Relaxed structures: amorphous SiO2/HfO2 with an oxide layer of 75% V and 25% Ag

Each slab has the added oxide between SiO2 below and HfO2 above. Learned potentials melted, quenched and relaxed it. DFT then relaxed only its middle, for up to 12 steps.

A slab (Ag2Hf24O112Si24V6), relaxed in r2SCAN:
168
Lattice="10.5 0 0 0 10.5 0 0 0 30" pbc="T T F"
O 3.506 0.895 5.346
O 6.03 0.002 5.473
O 0.724 1.404 5.496
O 8.492 1.073 5.574
O 3.828 8.836 5.785
Si 4.524 10.298 6.009
Si 2.151 1.126 6.229
O 1.508 7.546 6.346
Si 7.138 0.727 6.419
Si 9.848 1.529 6.353
O 7.426 4.479 6.402
O 4.62 3.964 6.458
O 1.972 4.996 6.555
O 9.909 5.659 6.636
O 9.697 3.078 6.76
Si 2.565 8.672 6.829
O 6.497 2.115 6.989
Si 0.924 6.165 7.02
O 1.912 10.171 6.95
O 2.488 2.455 7.125
Si 6.124 3.7 7.061
Si 3.104 3.962 7.125
Si 8.919 4.444 7.108
O 4.598 0.019 7.647
O 7.571 10.186 7.602
O 9.974 0.565 7.666
O 3.237 8.404 8.303
Si 8.942 10.105 8.484
O 6.092 4.233 8.604
O 3.309 4.565 8.59
O 0.801 6.593 8.589
O 8.658 4.427 8.726
O 9.435 8.549 8.719
Si 4.135 9.627 8.932
Si 4.693 4.291 9.512
Si 10.233 7.414 9.488
O 5.465 9.11 9.696
O 8.734 0.307 9.904
O 3.19 10.361 10.028
O 8.988 6.534 10.105
O 4.356 2.876 10.243
Si 8.952 4.898 10.285
O 0.708 8.225 10.47
O 5.044 5.333 10.695
O 7.879 4.002 11.152
O 10.296 4.864 11.28
Si 5.803 8.972 11.28
Si 8.496 0.076 11.477
O 6.109 7.455 11.662
O 7.066 9.868 11.671
Si 3.195 10.267 11.657
Si 4.358 2.562 11.837
Si 0.508 8.747 11.98
O 8.43 1.548 12.139
Si 5.374 6.103 12.093
O 4.465 9.366 12.099
O 9.723 9.725 12.078
O 3.484 1.259 12.186
O 5.934 2.431 12.221
Si 7.497 2.852 12.274
O 1.85 9.622 12.298
O 3.645 3.722 12.685
Si 0.053 5.714 12.686
O 0.281 7.328 12.73
O 3.933 6.267 12.842
O 6.451 5.456 13.13
O 1.452 5.122 13.249
Si 3.054 5.018 13.439
O 9.203 5.54 13.591
O 7.764 3.406 13.798
Si 7.734 5.027 14.045
O 8.14 8.805 14.17
O 5.56 10.408 14.605
O 0.283 9.281 14.712
O 3.288 8.701 14.91
O 2.32 0.699 15.041
O 3.38 4.847 15.002
O 6.029 7.631 15.342
V 9.101 9.238 15.346
V 4.955 9.11 15.357
V 1.874 9.677 15.401
Ag 6.561 1.823 15.455
O 7.481 5.414 15.617
Ag 3.685 2.018 15.921
O 8.603 0.316 15.978
O 0.229 1.863 16.124
V 6.408 6.503 16.559
V 2.898 5.236 16.68
O 2.026 6.56 16.665
O 8.805 8.198 16.709
O 5.313 2.95 16.941
O 4.987 5.744 16.855
O 1.824 3.963 17.006
O 4.995 9.442 16.986
V 9.57 1.421 17.087
O 1.65 9.524 17.064
O 8.375 2.678 17.283
O 6.727 7.326 18.143
O 9.84 0.019 18.419
O 3.401 5.007 18.628
Hf 8.656 8.755 18.647
O 10.479 2.406 18.69
Hf 5.069 3.625 18.683
O 3.479 7.683 18.734
O 3.313 2.506 18.832
O 6.96 4.638 18.769
O 10.389 4.991 18.832
O 6.947 9.953 18.816
O 0.01 7.92 18.866
O 3.465 10.201 18.947
Hf 8.8 3.722 18.995
Hf 1.832 8.814 18.991
Hf 5.104 8.935 19.003
Hf 1.634 3.617 19.076
O 5.471 2.073 19.976
O 8.486 7.344 20.145
Hf 10.368 0.962 20.247
O 8.5 2.139 20.234
Hf 6.869 6.094 20.243
Hf 6.987 0.772 20.341
Hf 3.462 1.127 20.275
Hf 3.476 6.276 20.268
Hf 10.418 6.392 20.269
O 5.303 7.402 20.403
O 1.746 7.358 20.529
O 1.602 2.106 20.554
O 1.468 10.083 20.587
O 1.726 4.863 20.706
O 5.106 4.852 20.684
O 8.745 10.085 20.746
O 8.654 4.887 20.759
O 5.194 10.131 20.765
O 3.41 0.757 22.387
O 6.914 0.758 22.388
O 10.415 0.759 22.383
O 3.401 6.008 22.379
O 6.906 6.007 22.375
O 10.416 6.008 22.379
O 3.413 3.481 22.579
O 6.917 3.482 22.576
O 10.415 3.481 22.581
O 3.409 8.732 22.58
O 6.91 8.731 22.571
O 10.409 8.733 22.574
Hf 1.664 4.599 22.867
Hf 5.163 4.597 22.861
Hf 8.667 4.596 22.863
Hf 1.659 9.849 22.867
Hf 5.161 9.849 22.87
Hf 8.661 9.849 22.866
Hf 3.414 2.012 23.97
Hf 6.916 2.014 23.97
Hf 10.415 2.01 23.971
Hf 3.407 7.259 23.964
Hf 6.908 7.262 23.959
Hf 10.409 7.263 23.964
O 1.662 0.718 24.342
O 5.163 0.719 24.343
O 8.668 0.719 24.34
O 1.66 5.969 24.341
O 5.156 5.968 24.329
O 8.66 5.971 24.331
O 1.666 3.161 24.397
O 5.167 3.161 24.39
O 8.665 3.162 24.397
O 1.656 8.412 24.394
O 5.161 8.409 24.392
O 8.657 8.411 24.391

A slab (Ag2Hf24O112Si24V6), relaxed in r2SCAN:
168
Lattice="10.5 0 0 0 10.5 0 0 0 30" pbc="T T F"
O 3.889 1.062 5.542
O 4.682 3.587 5.458
O 5.248 6.187 5.535
O 7.399 4.626 5.57
O 4.439 8.883 5.632
O 2.062 2.992 5.894
O 0.279 1.008 5.974
Si 5.783 4.693 5.953
O 9.86 3.636 6.146
Si 3.622 2.554 6.181
O 8.658 9.953 6.231
O 9.553 6.292 6.304
Si 5.192 7.603 6.33
Si 4.602 10.347 6.339
O 6.201 0.14 6.507
Si 0.587 2.57 6.466
Si 8.778 4.847 6.47
O 6.732 8.081 6.607
O 0.325 8.695 6.741
Si 10.162 10.208 6.772
Si 7.301 9.563 7.009
Si 10.303 7.266 7.395
O 5.727 4.439 7.545
O 4.367 7.405 7.7
O 3.867 2.398 7.8
O 4.069 10.345 7.884
O 8.222 4.952 8.017
O 1.017 6.368 8.011
O 0.714 2.523 8.082
O 10.142 0.188 8.326
O 9.318 7.638 8.639
O 7.586 9.566 8.612
Si 6.739 4.906 8.703
Si 4.22 1.172 8.826
O 5.861 1.373 9.122
Si 10.347 1.604 9.093
Si 4.479 6.776 9.173
O 8.777 2.023 9.428
O 3.157 5.843 9.446
O 5.926 6.093 9.41
Si 1.562 6.232 9.566
Si 8.443 8.623 9.6
O 6.829 3.7 9.822
Si 7.16 2.088 9.859
O 3.418 1.639 10.11
O 4.311 8.018 10.183
O 0.838 1.227 10.385
O 0.744 5.113 10.437
O 1.348 7.624 10.418
O 7.386 7.861 10.544
O 9.31 9.533 10.604
Si 2.298 0.965 11.085
O 6.984 1.449 11.339
O 3.045 10.032 11.28
Si 3.989 8.703 11.607
Ag 4.848 2.845 11.722
Si 0.232 5.126 12.014
O 9.126 5.154 12.128
Si 1.339 7.834 12.065
Si 6.926 7.946 12.111
Si 9.379 9.625 12.23
O 5.482 8.756 12.276
O 2.498 1.829 12.412
O 2.907 7.904 12.515
O 0.4 9.091 12.541
O 6.849 6.435 12.647
O 9.091 0.652 12.696
O 0.742 6.493 12.71
Si 7.698 1.512 12.832
O 0.936 3.89 12.769
O 8.157 8.735 12.844
O 8.02 3.085 12.994
V 7.619 4.849 13.121
O 5.692 4.274 13.163
Si 1.875 2.835 13.542
O 6.673 1.019 13.953
O 3.165 3.51 14.284
O 1.037 1.881 14.512
V 4.8 4.161 14.677
O 7.874 5.026 14.7
O 4.714 5.582 15.369
O 9.532 0.269 15.566
O 5.88 3.169 15.712
V 10.345 1.66 15.8
O 5.27 9.611 15.833
Hf 6.068 0.955 15.887
O 9.341 3.102 15.867
O 2.575 9.584 15.992
Hf 7.71 3.848 16.662
Ag 0.338 9.075 16.694
V 3.88 9.596 16.928
O 7.508 1.655 17.046
O 7.929 5.936 17.011
O 4.512 1.063 17.134
O 0.677 1.462 17.243
O 1 6.986 17.294
O 4.01 7.988 17.636
O 0.348 4.622 18.442
O 5.821 4.82 18.428
O 8.315 4.156 18.56
V 7.96 6.058 18.68
V 1.022 6.19 18.701
O 9.592 9.905 18.705
O 6.268 10.125 18.731
O 2.927 10.247 18.676
O 2.762 5.555 18.83
Hf 4.627 6.451 18.84
Hf 8.019 0.799 18.921
O 2.745 2.355 18.908
O 6.604 7.197 18.96
O 9.484 6.775 19.064
Hf 1.028 1.291 19.226
Hf 4.553 1.274 19.221
O 9.55 2.07 19.424
O 6.502 2.139 19.464
O 1.203 7.83 19.882
Hf 6.15 3.938 20.248
Hf 9.856 3.981 20.177
Hf 2.705 3.937 20.258
O 4.471 7.921 20.275
Hf 9.803 8.742 20.311
Hf 6.384 8.903 20.341
Hf 2.794 9.067 20.297
O 1.029 2.776 20.624
O 4.432 2.829 20.57
O 7.957 5.045 20.692
O 4.555 5.314 20.679
O 1.04 10.351 20.69
O 7.927 0.013 20.763
O 0.947 5.285 20.753
O 8.073 7.989 20.792
O 4.468 10.471 20.761
O 2.744 4.084 22.382
O 6.243 4.083 22.381
O 9.739 4.085 22.384
O 2.754 9.334 22.378
O 6.255 9.333 22.383
O 9.749 9.336 22.379
O 2.747 1.363 22.572
O 6.248 1.362 22.579
O 9.747 1.366 22.575
O 2.748 6.612 22.576
O 6.25 6.613 22.578
O 9.749 6.613 22.577
Hf 4.497 0.249 22.862
Hf 7.998 0.249 22.865
Hf 0.997 0.25 22.858
Hf 0.997 5.499 22.864
Hf 4.498 5.5 22.863
Hf 7.997 5.498 22.866
Hf 2.744 2.835 23.965
Hf 6.244 2.837 23.967
Hf 9.744 2.835 23.969
Hf 2.751 8.087 23.964
Hf 6.252 8.086 23.968
Hf 9.751 8.086 23.965
O 0.99 4.131 24.338
O 4.493 4.134 24.339
O 7.988 4.131 24.342
O 1 9.382 24.331
O 4.502 9.385 24.339
O 8.003 9.382 24.341
O 0.997 1.688 24.389
O 4.492 1.691 24.387
O 7.996 1.688 24.393
O 1.001 6.94 24.392
O 4.5 6.943 24.387
O 8.002 6.939 24.393

A slab (Ag2Hf24O112Si24V6), relaxed in r2SCAN:
168
Lattice="10.5 0 0 0 10.5 0 0 0 30" pbc="T T F"
O 6.951 3.549 5.41
O 6.337 0.711 5.479
O 8.089 6.135 5.735
O 4.456 2.57 5.78
O 9.718 8.455 5.792
Si 6.037 2.273 5.921
O 1.895 8.942 5.944
O 7.079 8.586 5.961
O 0.237 0.528 6.086
Si 8.378 7.651 6.327
O 2.039 2.406 6.417
Si 7.242 4.876 6.382
Si 0.393 9.435 6.385
Si 6.135 9.835 6.401
O 3.613 6.975 6.471
O 4.548 9.423 6.451
O 5.799 5.492 6.775
Si 3.227 8.515 6.799
O 9.952 2.892 6.907
Si 0.662 1.818 6.992
Si 3.451 2.865 7.036
O 3.433 4.455 7.318
Si 4.321 5.8 7.341
O 6.229 2.314 7.519
O 8.01 4.345 7.726
O 8.595 7.397 7.915
O 6.647 10.227 7.898
O 0.296 9.447 7.998
Si 8.977 3.139 8.19
O 2.76 8.645 8.373
Si 6.831 1.205 8.519
O 3.767 2.085 8.453
O 0.946 1.65 8.603
O 8.358 1.677 8.621
O 4.397 6.359 8.838
Si 1.286 8.733 9.06
O 0.512 7.299 9.237
Si 9.359 7.29 9.35
O 9.82 3.47 9.539
O 6.006 1.555 9.872
Si 4.575 2.386 9.851
Si 0.361 2.289 9.96
O 4.782 3.998 10.087
Si 4.887 5.636 10.244
O 8.903 5.985 10.21
O 8.874 8.623 10.175
O 1.334 9.557 10.44
O 6.384 6.091 10.649
O 10.133 1.093 10.819
O 1.493 2.929 10.881
O 3.741 1.651 11.002
Si 7.807 5.95 11.445
O 3.937 6.225 11.42
Si 0.532 10.408 11.571
Ag 8.371 2.581 11.799
Si 8.63 8.751 11.78
Si 2.469 2.088 11.891
O 4.828 8.634 12.144
O 7.332 9.648 12.128
O 8.238 7.277 12.317
O 1.658 0.745 12.401
O 7.718 4.666 12.399
O 9.965 9.486 12.371
Si 3.819 7.409 12.521
O 2.272 7.725 12.878
Si 5.92 9.542 12.929
O 2.96 3.095 12.995
O 5.441 0.574 13.064
O 6.187 3.061 13.335
O 9.314 1.798 13.879
Si 6.81 4.45 14.103
O 4.15 6.935 14.068
Si 5.741 1.712 14.164
O 6.992 6.143 14.299
O 6.063 8.965 14.473
V 2.431 6.968 14.649
O 2.173 5.343 14.713
O 0.693 7.645 14.825
Hf 3.208 3.466 14.902
O 4.439 1.878 15.067
O 7.982 3.842 15.086
O 5.341 4.52 15.098
O 6.958 1.245 15.16
V 8.514 2.151 15.239
V 6.618 7.462 15.348
O 1.574 2.599 15.455
O 0.388 9.887 16.209
O 7.892 7.903 16.315
Ag 4.824 10.156 16.263
O 5.519 6.811 16.416
O 2.57 7.613 16.358
V 0.797 8.267 16.419
O 9.478 1.817 16.61
Hf 1.024 1.292 16.717
O 3.549 4.114 16.896
V 5.141 4.938 16.897
O 2.795 0.459 17.054
O 10.189 7.375 17.309
O 6.106 3.925 17.659
Hf 8.388 7.723 18.408
O 1.421 2.275 18.505
O 4.432 5.765 18.469
O 7.252 6.141 18.579
O 1.68 8.989 18.587
O 4.265 9.144 18.617
O 7.039 9.353 18.643
O 7.257 1.652 18.66
O 9.446 9.581 18.733
O 4.118 2.197 18.817
O 1.858 5.709 18.755
Hf 3.187 0.382 19.007
Hf 3.138 4 18.975
Hf 3.108 7.429 18.956
V 8.105 0.336 19.271
O 9.885 4.108 19.933
O 9.834 7.342 19.931
O 9.579 0.934 20.142
Hf 5.756 2.362 20.125
Hf 6.041 5.719 20.102
Hf 0.432 9.18 20.111
Hf 0.356 2.451 20.224
Hf 0.472 5.721 20.212
Hf 5.686 9.073 20.201
O 4.61 4.089 20.321
O 4.766 0.434 20.385
O 4.558 7.352 20.377
O 1.765 0.391 20.542
O 1.843 7.519 20.646
O 7.198 0.259 20.727
O 1.889 3.903 20.654
O 7.042 3.934 20.661
O 7.109 7.546 20.678
O 0.693 2.214 22.294
O 5.942 2.214 22.301
O 0.693 5.715 22.296
O 5.942 5.714 22.302
O 0.694 9.213 22.296
O 5.943 9.213 22.301
O 3.22 2.209 22.496
O 8.468 2.209 22.497
O 3.22 5.709 22.494
O 8.469 5.71 22.496
O 3.222 9.209 22.493
O 8.471 9.208 22.497
Hf 2.109 0.459 22.78
Hf 7.358 0.458 22.785
Hf 2.108 3.959 22.779
Hf 7.357 3.959 22.785
Hf 2.108 7.459 22.779
Hf 7.357 7.459 22.785
Hf 4.693 2.208 23.886
Hf 9.946 2.208 23.88
Hf 4.692 5.708 23.885
Hf 9.945 5.709 23.881
Hf 4.693 9.207 23.884
Hf 9.946 9.207 23.883
O 0.74 0.463 24.253
O 3.548 0.459 24.308
O 5.989 0.461 24.257
O 8.8 0.458 24.308
O 0.74 3.96 24.251
O 3.548 3.96 24.307
O 5.989 3.961 24.259
O 8.8 3.959 24.307
O 0.741 7.462 24.253
O 3.547 7.459 24.306
O 5.989 7.462 24.259
O 8.8 7.458 24.309

A slab (Ag2Hf24O112Si24V6), relaxed in r2SCAN:
168
Lattice="10.5 0 0 0 10.5 0 0 0 30" pbc="T T F"
O 7.549 8.555 5.375
O 10.416 8.448 5.512
O 9.002 6.321 5.556
O 5.518 10.246 5.719
O 6.22 2.295 5.907
Si 8.935 7.883 5.916
O 3.552 1.296 6.016
O 8.865 1.651 6.1
O 2.268 9.375 6.128
O 0.997 1.225 6.245
O 2.024 6.709 6.169
O 0.493 4.634 6.315
Si 5.123 1.172 6.397
O 8.237 4.099 6.366
Si 1.264 8.144 6.415
Si 6.49 9.203 6.454
Si 7.66 2.62 6.619
Si 9.44 5.14 6.585
Si 2.34 0.419 6.651
Si 1.809 5.321 7.035
Si 10.136 1.412 7.07
O 3.163 4.462 7.337
O 5.609 8.139 7.309
O 8.773 8.165 7.525
O 7.305 10.165 7.502
O 9.89 0.076 7.948
O 5.156 1.197 8.035
O 0.75 8.021 7.965
O 10.246 2.674 8.098
O 9.471 5.821 8.062
O 7.465 2.416 8.223
Si 8.641 9.618 8.227
O 2.434 0.303 8.26
O 1.423 5.681 8.588
O 5.323 3.706 8.735
Si 4.047 4.688 8.729
O 4.529 6.225 8.741
Si 0.167 6.698 8.761
Si 5.025 7.752 8.785
Si 6.013 2.256 8.932
O 3.753 8.69 9.202
Si 2.845 9.982 9.587
Si 10.319 2.827 9.692
O 6.278 7.83 9.819
O 8.429 9.435 9.798
O 3.295 4.309 10.12
O 1.348 2.543 10.18
O 10.303 7.14 10.234
O 9.938 4.281 10.342
O 9.311 1.784 10.407
O 1.475 9.695 10.437
O 6.168 1.799 10.461
O 3.758 0.409 10.568
Si 7.325 8.663 10.712
Si 2.345 3.463 11.09
O 6.475 9.8 11.454
Si 9.806 7.366 11.749
O 8.239 7.805 11.74
Si 6.402 0.863 11.757
Si 10.317 4.462 11.933
Si 9.295 1.66 12.03
O 1.443 4.433 12.039
Si 1.003 9.88 11.996
Si 3.528 0.896 12.094
O 3.101 2.453 12.101
O 10.373 0.5 12.353
O 0.324 8.45 12.422
O 7.77 1.33 12.484
O 9.845 5.906 12.485
O 4.551 7.473 12.604
O 9.728 3.116 12.663
O 2.385 10.417 12.733
O 5.068 0.977 12.761
V 4.908 7.599 14.156
O 6.075 8.935 14.384
O 5.375 3.531 14.48
O 5.573 6.173 14.734
O 8.835 9.065 14.794
Hf 5.346 1.721 15.057
O 3.381 7.93 15.126
O 3.654 0.605 15.15
O 7.125 0.822 15.204
Ag 9.342 7.02 15.223
O 9.29 4.795 15.311
V 7.387 9.611 15.342
Ag 1.06 4.055 15.433
O 1.081 6.468 15.999
Hf 5.373 4.633 16.189
V 2.623 6.952 16.343
V 2.436 0.608 16.376
O 3.466 5.499 16.354
O 1.314 9.84 16.365
O 1.737 2.152 16.505
O 5.014 2.513 16.814
O 7.2 3.664 16.877
V 8.894 4.26 16.855
O 7.186 9.19 16.978
O 9.875 2.949 17.239
O 6.455 6.039 17.257
O 9.517 5.43 17.94
O 2.92 0.339 18.016
O 2.318 7.603 18.036
O 4.79 4.48 18.385
O 10.283 7.983 18.363
O 0.069 0.649 18.451
O 1.743 4.374 18.475
O 4.908 7.857 18.451
Hf 1.148 9.48 18.526
O 5.468 0.646 18.632
Hf 0.922 2.54 18.586
Hf 6.186 2.67 18.578
Hf 0.795 6.136 18.737
Hf 6.292 9.266 18.79
V 6.275 5.898 18.956
O 7.867 1.86 19.06
O 7.105 4.558 19.405
O 7.268 7.308 19.446
O 2.641 2.363 19.738
O 7.942 9.687 19.848
Hf 3.889 0.717 19.924
Hf 3.492 4.302 19.923
Hf 9.195 0.835 19.986
Hf 3.669 7.743 19.981
Hf 9.09 7.938 20.027
O 2.55 9.482 20.009
O 2.464 6.095 20.11
O 10.431 2.469 20.33
O 5.06 2.599 20.352
O 5.011 6.036 20.409
O 10.294 6.295 20.409
O 10.418 9.526 20.422
O 5.061 9.469 20.49
O 3.899 0.813 22.084
O 9.149 0.811 22.076
O 3.893 4.316 22.086
O 9.146 4.319 22.076
O 3.895 7.813 22.085
O 9.146 7.812 22.076
O 1.176 0.808 22.275
O 6.423 0.811 22.277
O 1.173 4.308 22.278
O 6.42 4.312 22.281
O 1.173 7.808 22.28
O 6.422 7.811 22.282
Hf 0.064 2.557 22.56
Hf 5.311 2.56 22.57
Hf 0.06 6.058 22.563
Hf 5.308 6.062 22.571
Hf 0.063 9.557 22.561
Hf 5.311 9.561 22.569
Hf 2.646 0.807 23.667
Hf 7.9 0.809 23.662
Hf 2.644 4.307 23.67
Hf 7.898 4.311 23.663
Hf 2.645 7.807 23.67
Hf 7.899 7.809 23.665
O 3.941 2.561 24.041
O 9.193 2.563 24.03
O 3.939 6.062 24.044
O 9.192 6.063 24.037
O 3.941 9.56 24.041
O 9.194 9.559 24.032
O 1.499 2.556 24.091
O 6.754 2.56 24.091
O 1.498 6.056 24.093
O 6.752 6.061 24.094
O 1.499 9.559 24.091
O 6.753 9.562 24.092

A slab (Ag2Hf24O112Si24V6), relaxed in r2SCAN:
168
Lattice="10.5 0 0 0 10.5 0 0 0 30" pbc="T T F"
O 5.884 4.93 5.395
O 6.747 2.186 5.481
O 7.482 9.965 5.547
O 4.007 6.961 5.679
O 6.456 7.503 5.693
O 4.28 2.982 5.844
O 2.08 8.963 5.887
O 2.395 1.121 5.963
O 1.711 3.65 6.047
O 1.597 6.34 6.017
Si 5.82 3.424 6.051
Si 5.43 6.338 6.122
Si 7.099 0.85 6.348
Si 2.645 7.499 6.369
O 8.898 7.745 6.406
Si 7.484 8.54 6.359
Si 2.865 2.581 6.484
O 9.919 5.189 6.466
Si 1.023 4.974 6.658
Si 1.762 10.338 6.718
O 0.201 0.15 7.047
O 5.765 0.5 7.247
Si 9.241 6.435 7.296
O 8.332 1.097 7.367
O 6.34 3.605 7.592
O 5.428 6.012 7.738
O 7.07 8.876 7.907
O 7.943 5.783 7.987
O 2.886 7.628 7.973
O 3.097 2.569 8.083
Si 9.657 0.679 8.178
O 2.472 10.2 8.162
O 1.308 4.886 8.26
Si 6.574 5.019 8.374
O 10.321 6.966 8.417
Si 6.027 9.979 8.498
Si 3.154 8.936 8.895
O 10.076 2.051 8.972
O 4.735 9.194 9.025
Si 0.571 5.847 9.33
O 9.516 10.05 9.367
O 6.656 0.339 9.693
Si 3.098 2.573 9.67
O 6.585 4.737 9.955
O 9.821 5.2 10.133
O 3.588 1.138 10.277
O 1.647 2.955 10.264
O 2.465 8.748 10.311
O 4.012 3.719 10.357
O 1.662 6.208 10.45
Si 0.215 2.287 10.453
Si 9.751 10.183 10.992
Si 6.875 0.811 11.217
O 0.338 0.868 11.174
O 7.059 2.433 11.269
Si 6.806 4.044 11.412
O 9.921 3.125 11.571
O 8.286 0.053 11.655
Si 9.629 4.701 11.653
O 0.207 9.027 11.669
Si 1.868 8.962 11.785
Si 3.892 0.853 11.864
O 5.48 0.431 12.021
Si 3.993 3.838 11.997
O 8.084 4.808 12.101
Si 1.769 6.046 12.058
O 5.505 4.296 12.351
O 2.83 10.188 12.378
O 2.9 4.957 12.466
O 3.673 2.327 12.573
O 0.282 5.468 12.569
O 2.1 7.547 12.607
O 5.916 7.865 13.943
Ag 3.952 8.511 14.511
O 8.26 9.12 14.723
Ag 0.829 4.761 14.906
V 7.164 7.88 15.005
O 8.081 6.338 15.244
O 2.638 3.343 15.337
O 2.14 9.364 15.294
O 6.979 3.715 15.527
O 2.51 6.187 15.5
O 7.748 1.113 16.082
O 10.393 0.036 16.206
V 6.703 2.445 16.439
O 5.029 1.968 16.512
V 1.544 10.269 16.517
O 2.582 1.163 16.747
O 10.023 5.012 16.698
O 6.805 8.347 16.663
Hf 8.486 9.871 16.715
V 3.173 2.853 16.762
V 8.83 6.227 16.827
O 4.269 7.68 16.795
V 3.332 6.239 16.899
O 9.566 7.825 16.908
O 4.227 4.668 17.03
O 1.943 3.388 17.944
O 7.52 5.878 17.951
O 1.665 9.401 18.07
O 6.801 2.836 18.245
O 2.06 6.369 18.194
O 6.896 10.151 18.322
Hf 5.517 8.315 18.421
O 9.595 2.945 18.572
O 9.427 9.749 18.553
O 4.319 9.936 18.575
Hf 0.278 4.457 18.725
O 4.27 2.792 18.756
Hf 5.47 1.111 18.928
Hf 5.455 4.517 18.866
O 9.847 6.304 18.852
O 4.741 6.402 18.857
Hf 0.18 8.162 18.859
O 7.01 7.975 19.785
O 1.78 1.097 19.971
Hf 8.299 2.8 20.048
Hf 2.809 9.884 20.032
Hf 2.735 2.799 20.118
Hf 8.173 6.29 20.075
Hf 3.022 6.42 20.101
Hf 8.151 9.981 20.097
O 1.694 4.595 20.205
O 6.968 4.616 20.185
O 1.674 8.082 20.237
O 6.888 1.204 20.303
O 4.219 4.6 20.52
O 4.2 8.178 20.484
O 9.443 8.167 20.547
O 4.232 1.044 20.571
O 9.356 1.081 20.597
O 9.487 4.545 20.554
O 3.043 2.851 22.202
O 8.294 2.85 22.195
O 3.045 6.35 22.191
O 8.296 6.351 22.189
O 3.047 9.864 22.191
O 8.298 9.861 22.194
O 5.568 2.85 22.396
O 0.319 2.854 22.399
O 5.567 6.348 22.38
O 0.318 6.355 22.387
O 0.321 9.857 22.39
O 5.571 9.854 22.382
Hf 4.452 1.101 22.681
Hf 9.703 1.105 22.683
Hf 4.451 4.598 22.681
Hf 9.703 4.603 22.678
Hf 4.456 8.101 22.669
Hf 9.706 8.105 22.677
Hf 7.039 2.849 23.778
Hf 1.787 2.853 23.785
Hf 7.036 6.348 23.768
Hf 1.787 6.354 23.774
Hf 1.791 9.855 23.776
Hf 7.037 9.851 23.773
O 8.327 4.602 24.145
O 3.079 8.105 24.136
O 8.327 8.102 24.14
O 0.639 1.103 24.212
O 3.079 1.101 24.155
O 5.888 1.097 24.207
O 8.327 1.103 24.153
O 0.638 4.609 24.206
O 3.078 4.606 24.152
O 5.889 4.604 24.204
O 0.64 8.104 24.205
O 5.888 8.099 24.194
